Relaxed structures: P21212 Pd7Se4(100) on Pmc21 AlGaN2(100) [wurtzite (11-20)]

1 cell of Pd7Se4(100) on 2 of AlGaN2(100), with [001] along [010]; the film is strained by +2.3% and −1.2% in the plane and −1.2% along its normal. The learned potential PET-MAD placed the film on the substrate, for up to three pairs of terminations. DFT then relaxed up to 6 Å on each side of the interface, with the rest of the substrate held and the rest of the film rigid, and the same atoms of each slab alone.

The interface (24 Al, 24 Ga, 48 N, 28 Pd and 16 Se atoms), relaxed in r2SCAN+rVV10:
140
Lattice="0 5.4351 0 -10.1755 0 0 0 0 44.8" pbc="T T F"
N -9.56 0.947 6.622
N -4.472 0.947 6.622
N -7.017 4.485 6.622
N -1.93 4.485 6.622
Ga -7.752 0.736 6.802
Ga -2.664 0.736 6.802
Ga -5.208 4.695 6.801
Ga -0.12 4.695 6.801
Al -10.172 1.836 8.13
Al -5.084 1.836 8.13
Al -7.631 3.597 8.129
Al -2.543 3.597 8.129
N -6.972 1.845 8.154
N -1.884 1.845 8.154
N -9.519 3.588 8.155
N -4.431 3.588 8.155
N -9.597 0.953 9.732
N -4.509 0.953 9.732
N -7.054 4.481 9.731
N -1.966 4.481 9.731
Ga -7.635 0.906 9.755
Ga -2.547 0.906 9.755
Ga -5.092 4.528 9.755
Ga -0.004 4.528 9.755
N -6.981 1.85 11.305
Al -5.09 1.818 11.306
N -1.894 1.85 11.305
Al -0.002 1.818 11.306
N -9.526 3.585 11.305
Al -7.634 3.617 11.306
N -4.438 3.585 11.305
Al -2.546 3.617 11.306
N -9.595 0.944 12.874
Ga -7.634 0.915 12.874
N -4.507 0.944 12.874
Ga -2.546 0.915 12.874
N -7.051 4.491 12.874
Ga -5.09 4.52 12.874
N -1.963 4.491 12.874
Ga -0.002 4.52 12.874
Al -5.088 1.816 14.445
Al 0 1.816 14.445
N -6.976 1.854 14.445
N -1.889 1.854 14.445
N -9.52 3.581 14.445
Al -7.632 3.619 14.445
N -4.433 3.581 14.445
Al -2.544 3.619 14.445
N -9.595 0.944 16.015
Ga -7.634 0.915 16.015
N -4.507 0.944 16.015
Ga -2.546 0.915 16.015
N -7.051 4.491 16.015
Ga -5.09 4.52 16.015
N -1.963 4.491 16.015
Ga -0.002 4.52 16.015
Al -5.088 1.816 17.586
Al 0 1.816 17.586
N -6.976 1.854 17.586
N -1.889 1.854 17.586
N -9.52 3.581 17.586
Al -7.632 3.619 17.586
N -4.433 3.581 17.586
Al -2.544 3.619 17.586
Ga -7.63 0.911 19.149
Ga -2.545 0.908 19.143
N -1.953 4.493 19.15
N -9.587 0.94 19.155
N -4.502 0.939 19.154
Ga -10.17 4.517 19.169
N -7.05 4.49 19.156
Ga -5.091 4.52 19.155
Al -10.172 1.815 20.719
N -6.97 1.846 20.711
Al -5.082 1.824 20.718
N -1.885 1.843 20.701
Al -7.632 3.609 20.723
N -4.424 3.59 20.722
Al -2.535 3.608 20.705
N -9.524 3.587 20.759
N -9.568 0.93 22.288
Ga -7.619 0.895 22.281
Ga -2.541 0.91 22.274
N -4.489 0.952 22.297
N -7.027 4.489 22.28
Ga -5.077 4.536 22.306
N -1.949 4.483 22.283
Ga -10.164 4.523 22.375
N -6.959 1.836 23.804
Al -10.137 1.904 23.772
Al -5.109 1.871 23.821
N -1.809 1.891 23.77
Al -7.586 3.594 23.837
Al -2.609 3.565 23.804
N -9.429 3.605 23.924
N -4.457 3.601 23.865
Pd -1.827 0.16 25.033
Pd -7.824 0.839 25.476
Pd -5.717 4.424 25.556
Se -4.163 0.931 25.931
Pd -9.72 2.902 26.135
Se -7.203 2.972 26.747
Se -1.813 3.956 26.792
Pd -1.806 1.54 27.269
Pd -4.186 2.956 27.399
Pd -8.361 4.849 27.727
Pd -6.092 1.044 27.889
Se -9.733 1.361 28.111
Se -4.728 4.739 29.043
Pd -0.955 4.925 28.982
Pd -3.273 1.199 29.498
Pd -9.194 3.057 29.778
Se -6.92 2.016 30.2
Pd -6.922 4.854 30.246
Se -1.885 3.039 30.304
Pd -4.714 3.053 30.863
Pd -0.569 1.186 31.16
Se -9.198 4.796 31.497
Pd -2.769 4.941 31.578
Pd -7.8 1.168 32.43
Se -4.133 1.336 32.529
Pd -5.624 4.887 32.848
Pd -9.735 3.03 33.146
Pd -1.848 1.266 33.716
Se -7.069 3.147 33.673
Se -1.858 3.932 33.699
Pd -4.124 3.053 34.301
Pd -8.344 4.984 34.59
Se -9.885 1.34 35.032
Pd -6.159 1.319 34.967
Se -4.691 4.949 35.798
Pd -1.056 4.754 35.873
Pd -3.05 1.172 36.266
Pd -9.127 3.202 36.58
Pd -6.897 5.023 37.056
Se -6.894 2.145 37.206
Pd -4.641 3.043 37.297
Se -2.105 3.111 37.414
Pd -0.488 1.246 37.645
Se -9.055 4.977 38.213

The strained slab of P21212 Pd7Se4(100) alone (28 Pd and 16 Se atoms), relaxed in r2SCAN+rVV10:
44
Lattice="0 5.4351 0 -10.1755 0 0 0 0 26.88" pbc="T T F"
Pd -3.178 4.45 6.846
Se -3.873 1.399 7.17
Pd -7.897 1.182 7.672
Pd -5.604 5.162 7.761
Pd -9.837 2.956 8.248
Se -6.833 3.145 8.469
Pd -1.884 1.092 8.664
Se -1.822 3.919 8.715
Pd -4.212 2.981 9.064
Pd -8.257 4.756 9.57
Se -9.766 1.183 9.89
Pd -6.109 1.189 9.962
Se -4.752 4.711 10.822
Pd -1.051 4.872 10.859
Pd -3.272 1.166 11.162
Pd -9.259 3.014 11.511
Se -6.96 2.122 12.088
Se -1.919 2.957 12.115
Pd -6.931 4.787 12.085
Pd -4.686 3.019 12.66
Pd -0.542 1.152 12.956
Se -9.171 4.762 13.293
Pd -2.742 4.906 13.375
Pd -7.773 1.134 14.227
Se -4.106 1.301 14.326
Pd -5.597 4.852 14.644
Pd -9.708 2.996 14.943
Pd -1.821 1.232 15.513
Se -7.041 3.112 15.469
Se -1.831 3.898 15.496
Pd -4.097 3.018 16.097
Pd -8.317 4.95 16.387
Se -9.858 1.306 16.829
Pd -6.132 1.285 16.763
Se -4.664 4.914 17.595
Pd -1.028 4.719 17.67
Pd -3.023 1.137 18.063
Pd -9.1 3.167 18.376
Pd -6.87 4.988 18.853
Se -6.867 2.111 19.003
Pd -4.614 3.009 19.093
Se -2.078 3.077 19.21
Pd -0.461 1.211 19.441
Se -9.028 4.943 20.01

The interface (24 Al, 24 Ga, 48 N, 28 Pd and 16 Se atoms), relaxed in r2SCAN+rVV10:
140
Lattice="0 5.4351 0 -10.1755 0 0 0 0 44.8" pbc="T T F"
N -6.941 1.844 6.598
N -1.853 1.844 6.598
N -9.486 3.591 6.599
N -4.398 3.591 6.599
Al -5.182 1.993 6.81
Al -0.094 1.993 6.81
Al -7.726 3.441 6.813
Al -2.639 3.441 6.813
Ga -7.622 0.9 8.115
Ga -2.534 0.9 8.115
Ga -10.166 4.534 8.116
Ga -5.078 4.534 8.116
N -9.578 0.937 8.167
N -4.49 0.937 8.167
N -7.035 4.497 8.168
N -1.947 4.497 8.168
N -6.981 1.841 9.732
N -1.893 1.841 9.732
N -9.526 3.593 9.732
N -4.438 3.593 9.732
Al -10.173 1.819 9.757
Al -5.085 1.819 9.757
Al -7.63 3.615 9.758
Al -2.542 3.615 9.758
N -9.587 0.94 11.31
Ga -7.629 0.913 11.307
N -4.5 0.94 11.31
Ga -2.541 0.913 11.307
Ga -10.172 4.521 11.307
N -7.043 4.494 11.31
Ga -5.084 4.521 11.307
N -1.956 4.494 11.31
Al -5.088 1.816 12.875
Al 0 1.816 12.875
N -6.976 1.854 12.875
N -1.889 1.854 12.875
N -9.52 3.581 12.875
Al -7.632 3.619 12.875
N -4.433 3.581 12.875
Al -2.544 3.619 12.875
N -9.595 0.944 14.446
Ga -7.634 0.915 14.446
N -4.507 0.944 14.446
Ga -2.546 0.915 14.446
N -7.051 4.491 14.446
Ga -5.09 4.52 14.446
N -1.963 4.491 14.446
Ga -0.002 4.52 14.446
Al -5.088 1.816 16.017
Al 0 1.816 16.017
N -6.976 1.854 16.017
N -1.889 1.854 16.017
N -9.52 3.581 16.017
Al -7.632 3.619 16.017
N -4.433 3.581 16.017
Al -2.544 3.619 16.017
N -9.595 0.944 17.587
Ga -7.634 0.915 17.587
N -4.507 0.944 17.587
Ga -2.546 0.915 17.587
N -7.051 4.491 17.587
Ga -5.09 4.52 17.587
N -1.963 4.491 17.587
Ga -0.002 4.52 17.587
Al -7.633 3.612 19.145
N -6.974 1.848 19.157
Al -5.083 1.815 19.171
N -1.893 1.85 19.157
Al -0.002 1.819 19.156
N -9.523 3.587 19.16
N -4.432 3.585 19.163
Al -2.542 3.618 19.151
Ga -7.627 0.902 20.716
Ga -2.549 0.911 20.726
N -9.582 0.952 20.722
Ga -10.173 4.535 20.726
N -7.044 4.487 20.698
Ga -5.091 4.524 20.728
N -1.953 4.5 20.707
N -4.506 0.946 20.759
Al -10.165 1.841 22.296
N -6.964 1.841 22.3
N -1.868 1.871 22.27
N -9.501 3.599 22.305
Al -7.617 3.612 22.267
N -4.412 3.574 22.299
Al -2.533 3.619 22.274
Al -5.073 1.816 22.37
N -6.93 4.555 23.726
N -9.603 0.946 23.832
Ga -7.705 0.855 23.828
N -1.935 4.538 23.772
Ga -5.018 4.592 23.814
Ga -0.026 4.569 23.837
N -4.41 0.973 23.923
Ga -2.498 0.954 23.859
Pd -6.955 2.881 25.043
Pd -2.795 3.563 25.45
Pd -0.665 1.723 25.555
Se -9.268 3.664 25.966
Pd -4.669 0.219 26.143
Se -2.145 0.262 26.755
Se -6.931 1.265 26.826
Pd -6.925 4.277 27.271
Pd -9.305 0.266 27.412
Pd -3.298 2.152 27.726
Pd -1.036 3.783 27.893
Se -4.671 4.101 28.112
Pd -6.065 2.235 28.997
Se -9.845 2.048 29.057
Pd -8.386 3.943 29.508
Pd -4.133 0.362 29.786
Se -1.861 4.758 30.213
Se -6.997 0.346 30.317
Pd -1.866 2.16 30.255
Pd -9.828 0.359 30.873
Pd -5.683 3.927 31.17
Se -4.138 2.103 31.507
Pd -7.884 2.247 31.589
Pd -2.739 3.909 32.441
Se -9.248 4.077 32.54
Pd -0.563 2.193 32.858
Pd -4.674 0.336 33.157
Se -2.007 0.453 33.683
Se -6.972 1.239 33.71
Pd -6.963 4.008 33.727
Pd -9.239 0.359 34.311
Pd -3.283 2.291 34.601
Se -4.824 4.081 35.043
Pd -1.098 4.061 34.977
Se -9.805 2.255 35.809
Pd -6.17 2.06 35.884
Pd -8.165 3.913 36.277
Pd -4.066 0.508 36.59
Pd -1.836 2.329 37.067
Se -1.833 4.886 37.217
Pd -9.756 0.349 37.307
Se -7.22 0.417 37.424
Pd -5.603 3.987 37.655
Se -3.994 2.283 38.224

The interface (24 Al, 24 Ga, 48 N, 28 Pd and 16 Se atoms), relaxed in r2SCAN+rVV10:
140
Lattice="0 5.4351 0 -10.1755 0 0 0 0 44.8" pbc="T T F"
N -9.56 0.947 6.693
N -4.472 0.947 6.693
N -7.017 4.485 6.693
N -1.93 4.485 6.693
Ga -7.752 0.736 6.873
Ga -2.664 0.736 6.873
Ga -5.208 4.695 6.873
Ga -0.12 4.695 6.873
Al -10.172 1.836 8.201
N -6.972 1.845 8.226
Al -5.084 1.836 8.201
N -1.884 1.845 8.226
N -9.519 3.588 8.227
Al -7.631 3.597 8.2
N -4.431 3.588 8.227
Al -2.543 3.597 8.2
Ga -7.635 0.906 9.826
Ga -2.547 0.906 9.826
N -9.597 0.953 9.803
N -4.509 0.953 9.803
N -7.054 4.481 9.802
Ga -5.092 4.528 9.826
N -1.966 4.481 9.802
Ga -0.004 4.528 9.826
N -6.981 1.85 11.376
Al -5.09 1.818 11.377
N -1.894 1.85 11.376
Al -0.002 1.818 11.377
N -9.526 3.585 11.376
Al -7.634 3.617 11.377
N -4.438 3.585 11.376
Al -2.546 3.617 11.377
N -9.595 0.944 12.945
Ga -7.634 0.915 12.945
N -4.507 0.944 12.945
Ga -2.546 0.915 12.945
N -7.051 4.491 12.945
Ga -5.09 4.52 12.945
N -1.963 4.491 12.945
Ga -0.002 4.52 12.945
Al -5.088 1.816 14.516
Al 0 1.816 14.516
N -6.976 1.854 14.516
N -1.889 1.854 14.516
N -9.52 3.581 14.516
Al -7.632 3.619 14.516
N -4.433 3.581 14.516
Al -2.544 3.619 14.516
N -9.595 0.944 16.087
Ga -7.634 0.915 16.087
N -4.507 0.944 16.087
Ga -2.546 0.915 16.087
N -7.051 4.491 16.087
Ga -5.09 4.52 16.087
N -1.963 4.491 16.087
Ga -0.002 4.52 16.087
Al -5.088 1.816 17.657
Al 0 1.816 17.657
N -6.976 1.854 17.657
N -1.889 1.854 17.657
N -9.52 3.581 17.657
Al -7.632 3.619 17.657
N -4.433 3.581 17.657
Al -2.544 3.619 17.657
N -9.592 0.941 19.218
Ga -7.631 0.912 19.222
N -4.499 0.946 19.236
Ga -2.544 0.918 19.236
N -7.041 4.495 19.22
Ga -5.086 4.524 19.23
N -1.959 4.496 19.224
Ga -0.001 4.524 19.213
N -6.964 1.842 20.784
Al -5.076 1.824 20.809
N -1.898 1.85 20.822
Al -0.003 1.825 20.776
N -9.512 3.583 20.764
Al -7.619 3.607 20.779
N -4.432 3.597 20.81
Al -2.546 3.62 20.786
N -9.566 0.935 22.317
Ga -10.166 4.538 22.324
N -1.941 4.512 22.346
Ga -7.619 0.889 22.354
Ga -2.542 0.912 22.433
N -4.497 0.957 22.41
N -7.027 4.481 22.352
Ga -5.08 4.543 22.402
Al -2.523 3.548 23.819
N -9.497 3.586 23.826
Al -10.123 1.833 23.862
N -6.986 1.825 23.897
N -1.785 1.844 23.938
Al -5.137 1.881 23.922
Al -7.652 3.548 23.853
N -4.362 3.572 23.892
Pd -0.173 4.581 25.48
Pd -8.261 1.03 25.562
Pd -4.267 4.225 26.049
Se -6.783 4.472 25.959
Pd -2.095 2.468 26.062
Se -4.414 1.441 26.277
Se -9.794 2.414 26.735
Pd -6.613 2.45 27.324
Pd -0.78 0.536 27.673
Pd -8.611 4.316 27.835
Se -2.27 4.088 27.86
Pd -3.672 0.426 28.641
Se -7.27 0.684 28.941
Pd -5.798 4.236 29.26
Pd -1.735 2.397 29.544
Se -4.421 2.38 30.033
Se -9.578 3.402 30.037
Pd -9.517 0.616 30.089
Pd -7.311 2.428 30.663
Pd -3.175 4.293 30.957
Se -1.634 0.687 31.289
Pd -5.374 0.537 31.375
Pd -0.236 4.318 32.224
Se -6.744 4.15 32.33
Pd -8.239 0.596 32.644
Pd -2.165 2.451 32.943
Se -4.447 1.522 33.502
Se -9.672 2.346 33.484
Pd -4.451 4.201 33.495
Pd -6.735 2.406 34.073
Pd -0.776 0.519 34.419
Se -2.296 4.135 34.805
Pd -8.749 4.185 34.77
Se -7.325 0.587 35.634
Pd -3.624 0.678 35.66
Pd -5.763 4.231 35.943
Pd -1.608 2.363 36.457
Pd -9.528 0.49 36.882
Se -9.497 3.376 37
Se -4.58 2.49 37.172
Pd -7.263 2.4 37.254
Pd -3.036 4.368 37.639
Pd -5.326 0.388 38.03
Se -1.434 0.647 38.15

The strained slab of P21212 Pd7Se4(100) alone (28 Pd and 16 Se atoms), relaxed in r2SCAN+rVV10:
44
Lattice="0 5.4351 0 -10.1755 0 0 0 0 25.92" pbc="T T F"
Se -6.486 4.069 6.525
Pd -0.328 4.28 6.916
Pd -8.12 0.328 6.987
Pd -2.328 2.466 7.47
Se -9.422 2.313 7.657
Se -4.489 1.401 7.756
Pd -4.496 4.349 7.894
Pd -6.779 2.374 8.242
Pd -0.673 0.736 8.78
Se -2.166 4.284 9.03
Pd -8.647 4.259 9.124
Pd -3.634 0.635 9.963
Se -7.317 0.725 10.035
Pd -5.832 4.272 10.342
Pd -1.67 2.486 10.684
Pd -9.522 0.674 11.246
Se -9.545 3.349 11.243
Se -4.487 2.493 11.276
Pd -7.274 2.45 11.823
Pd -3.138 4.316 12.117
Se -1.597 0.709 12.45
Pd -5.337 0.559 12.535
Pd -0.199 4.34 13.384
Se -6.707 4.172 13.491
Pd -8.202 0.618 13.805
Pd -2.128 2.474 14.103
Se -9.635 2.368 14.644
Se -4.41 1.544 14.662
Pd -4.414 4.223 14.655
Pd -6.698 2.428 15.233
Pd -0.74 0.541 15.579
Pd -8.712 4.207 15.931
Se -2.259 4.157 15.965
Se -7.288 0.61 16.794
Pd -3.587 0.7 16.82
Pd -5.726 4.253 17.103
Pd -1.571 2.385 17.617
Pd -9.491 0.512 18.043
Se -9.46 3.398 18.16
Se -4.543 2.512 18.332
Pd -7.226 2.422 18.415
Pd -2.999 4.39 18.799
Pd -5.289 0.41 19.191
Se -1.397 0.669 19.31
